Relaxed crystal structures

VOF (P21/c), relaxed in r2SCAN+rVV10:
{"group": "P2_1/c", "cell": {"a": 6.16, "b": 4.578, "c": 5.507, "beta": 123.55}, "sites": [["V", "4e", 0.2247, 0.0222, 0.9791], ["O", "4e", 0.0997, 0.1934, 0.1941], ["F", "4e", 0.4017, 0.8038, 0.7969]]}

VOF (Ama2), relaxed in r2SCAN+rVV10:
{"group": "Ama2", "cell": {"a": 6.138, "b": 6.474, "c": 6.516}, "sites": [["V", "4b", 0.25, 0.0301, 0.012], ["V", "4a", 0, 0, 0.4733], ["O", "4a", 0, 0, 0.1872], ["O", "4b", 0.25, 0.3125, -0.0055], ["F", "4a", 0, 0, 0.7942], ["F", "4b", 0.25, 0.7103, -0.0164]]}
